Relaxed surfaces of Zr3NbMoMnGe3 (Imm2)

Miller indices refer to the conventional cell with roughly a = 3.8 Å, b = 14.6 Å, c = 11.7 Å. A slab's termination, or an adsorbate's site, needn't be the most stable one. Unless it was free, the lattice is the bulk crystal's, which may come from another functional.

A (010) slab (12 Ge, 4 Mn, 4 Mo, 4 Nb and 12 Zr atoms, net moment 1 μB), relaxed in r2SCAN:
36
Lattice="3.7895 0 0 0 11.6857 0 0 0 27.4661" pbc="T T F"
Zr 0 0.006 7.735
Zr 0 3.983 7.796
Zr 0 7.825 7.836
Ge 1.895 1.969 8.037
Ge 1.895 9.743 8.045
Ge 1.895 5.911 8.198
Mo 0 9.766 10.045
Nb 1.895 0.013 10.095
Mo 0 1.905 10.096
Nb 1.895 3.84 10.075
Mn 0 5.933 10.135
Mn 1.895 7.834 10.154
Ge 1.895 5.846 11.959
Ge 1.895 9.723 12.011
Ge 1.895 1.945 12.083
Zr 0 3.897 12.625
Zr 0 7.797 12.595
Zr 0 11.678 12.651
Zr 1.895 5.836 14.815
Zr 1.895 9.739 14.842
Zr 1.895 1.954 14.872
Ge 0 7.788 15.383
Ge 0 0.003 15.507
Ge 0 3.88 15.455
Mn 1.895 0.09 17.332
Mn 0 1.991 17.312
Mo 1.895 3.923 17.421
Nb 0 5.856 17.371
Mo 1.895 7.748 17.37
Nb 0 9.683 17.392
Ge 0 0.069 19.268
Ge 0 3.901 19.421
Ge 0 7.812 19.429
Zr 1.895 1.982 19.63
Zr 1.895 5.848 19.731
Zr 1.895 9.826 19.67

A (051) slab (24 Ge, 8 Mn, 8 Mo, 8 Nb and 24 Zr atoms, net moment 1.8 μB), relaxed in r2SCAN with the first 37 atoms held:
72
Lattice="3.7895 0 0 1.8947 30.1091 0 0 0 29.4197" pbc="T T F"
Mn 3.789 24.625 11.852
Zr 1.895 12.637 12.274
Mn 1.895 22.743 12.321
Ge 1.895 0.614 12.389
Zr 3.789 2.667 12.446
Ge 3.789 14.655 12.351
Nb 3.789 20.724 12.825
Zr 1.895 8.866 13.155
Mo 1.895 18.889 13.282
Ge 3.789 26.927 13.266
Ge 3.789 10.909 13.367
Zr 1.895 28.975 13.437
Nb 3.789 17.022 13.748
Zr 1.895 5.044 14.065
Ge 3.789 23.142 14.128
Ge 3.789 7.079 14.17
Mo 1.895 15.176 14.208
Zr 1.895 25.181 14.281
Mn 3.789 13.287 14.68
Zr 1.895 1.299 15.102
Mn 1.895 11.405 15.149
Ge 3.789 3.317 15.178
Ge 3.789 19.384 15.217
Zr 1.895 21.438 15.274
Nb 3.789 9.385 15.653
Zr 3.789 27.637 15.983
Mo 1.895 7.551 16.11
Ge 3.789 15.589 16.093
Ge 1.895 29.679 16.194
Zr 1.895 17.636 16.265
Nb 3.789 5.684 16.576
Zr 3.789 23.815 16.893
Mo 1.895 3.838 17.036
Ge 3.789 11.804 16.955
Ge 1.895 25.85 16.997
Zr 1.895 13.843 17.108
Mn 3.789 1.948 17.507
Zr 3.789 1.621 7.674
Ge 1.895 3.555 7.755
Ge 3.789 29.835 8.448
Zr 1.895 27.839 8.636
Mn 3.789 4.087 9.431
Ge 3.789 25.996 9.393
Zr 1.895 24.065 9.639
Nb 1.895 1.994 10.023
Mo 3.789 0.13 10.481
Ge 3.789 22.286 10.471
Zr 1.895 20.307 10.563
Nb 3.789 28.388 10.913
Ge 1.895 4.465 11.242
Ge 3.789 18.418 11.272
Mo 1.895 26.498 11.333
Zr 1.895 16.451 11.471
Zr 3.789 6.415 11.58
Zr 1.895 10.056 17.87
Zr 3.789 20.096 17.881
Mn 1.895 0.073 17.956
Ge 1.895 22.047 17.962
Ge 3.789 8.07 18.111
Nb 1.895 28.146 18.514
Zr 1.895 6.246 18.873
Mo 3.789 26.255 18.946
Ge 3.789 4.266 19.008
Nb 1.895 24.392 19.361
Zr 1.895 2.466 19.719
Ge 3.789 0.505 19.856
Mo 3.789 22.502 19.859
Mn 1.895 20.634 20.289
Zr 3.789 28.804 20.679
Ge 1.895 26.739 20.943
Ge 1.895 22.875 21.728
Zr 3.789 24.853 21.726
